Relaxed structures: Fm-3m PbSe(111) on R-3m Ca2AsI(0001)

2 cells of PbSe(111) on 2 of Ca2AsI(0001), with [1-10] along [11-20]; the film is strained by +0.6% and +0.6% in the plane and −0.7% along its normal. The learned potential PET-MAD placed the film on the substrate, for up to three pairs of terminations. DFT then relaxed up to 6 Å on each side of the interface, with the rest of the substrate held and the rest of the film rigid, and the same atoms of each slab alone.

The interface (6 As, 12 Ca, 6 I, 14 Pb and 14 Se atoms), relaxed in r2SCAN+rVV10:
52
Lattice="-2.186 3.7862 0 -6.5579 -3.7862 0 0 0 60.48" pbc="T T F"
I -2.314 1.185 6.541
Ca -2.337 3.697 8.554
Ca -4.257 0.061 8.746
As -6.56 -1.265 9.974
As -4.376 2.517 10.233
Ca -6.616 1.226 11.499
Ca -2.135 1.288 11.582
I -4.372 0 13.791
I 0 0 13.791
Ca -6.558 -1.262 16.05
Ca -2.186 -1.262 16.05
As -4.372 -2.524 17.493
As -2.186 1.262 17.493
Ca -4.372 0 18.936
Ca 0 0 18.936
I -6.558 -1.262 21.195
I -2.186 -1.262 21.195
Ca -2.232 1.241 23.412
Ca -4.337 -2.498 23.473
As -6.553 -3.778 24.767
As -4.393 -0.005 24.986
Ca -6.67 -1.321 26.242
Ca -2.074 -1.19 26.37
I -2.122 1.311 28.379
Pb -3.513 -2.006 29.833
Se -5.82 -0.816 31.067
Se -1.649 -0.932 31.521
Pb -5.956 -3.415 33.109
Pb -3.79 0.357 33.065
Se -1.556 1.648 34.764
Se -3.869 -2.212 34.918
Pb -5.999 -0.916 36.603
Pb -1.627 -0.916 36.603
Se -5.999 -3.441 38.363
Se -3.813 0.346 38.363
Pb -3.813 -2.178 40.124
Pb -1.627 1.608 40.124
Se -5.999 -0.916 41.885
Se -1.627 -0.916 41.885
Pb -5.999 -3.441 43.646
Pb -3.813 0.346 43.646
Se -3.813 -2.178 45.406
Se -1.627 1.608 45.406
Pb -5.999 -0.916 47.167
Pb -1.627 -0.916 47.167
Se -3.757 0.378 48.893
Se -6.059 -3.476 48.967
Pb -1.645 1.598 50.646
Pb -3.872 -2.206 50.762
Se -5.934 -0.873 52.422
Se -1.745 -0.982 52.566
Pb -3.943 0.274 53.93

The strained slab of Fm-3m PbSe(111) alone (14 Pb and 14 Se atoms), relaxed in r2SCAN+rVV10:
28
Lattice="-2.186 3.7862 0 -6.5579 -3.7862 0 0 0 38.4" pbc="T T F"
Pb -3.722 -2.123 7.226
Se -5.956 -0.888 8.545
Se -1.699 -0.954 8.665
Pb -3.774 0.372 10.325
Pb -6.004 -3.442 10.473
Se -1.614 1.617 12.13
Se -3.884 -2.217 12.187
Pb -6.024 -0.929 13.923
Pb -1.652 -0.929 13.923
Se -6.024 -3.453 15.684
Se -3.838 0.333 15.684
Pb -3.837 -2.191 17.445
Pb -1.652 1.595 17.445
Se -6.024 -0.929 19.205
Se -1.652 -0.929 19.205
Pb -6.024 -3.453 20.966
Pb -3.838 0.333 20.966
Se -3.837 -2.191 22.727
Se -1.652 1.595 22.727
Pb -6.024 -0.929 24.487
Pb -1.652 -0.929 24.487
Se -3.782 0.365 26.213
Se -6.084 -3.489 26.288
Pb -1.67 1.585 27.966
Pb -3.897 -2.219 28.082
Se -5.959 -0.886 29.743
Se -1.77 -0.995 29.887
Pb -3.968 0.261 31.25
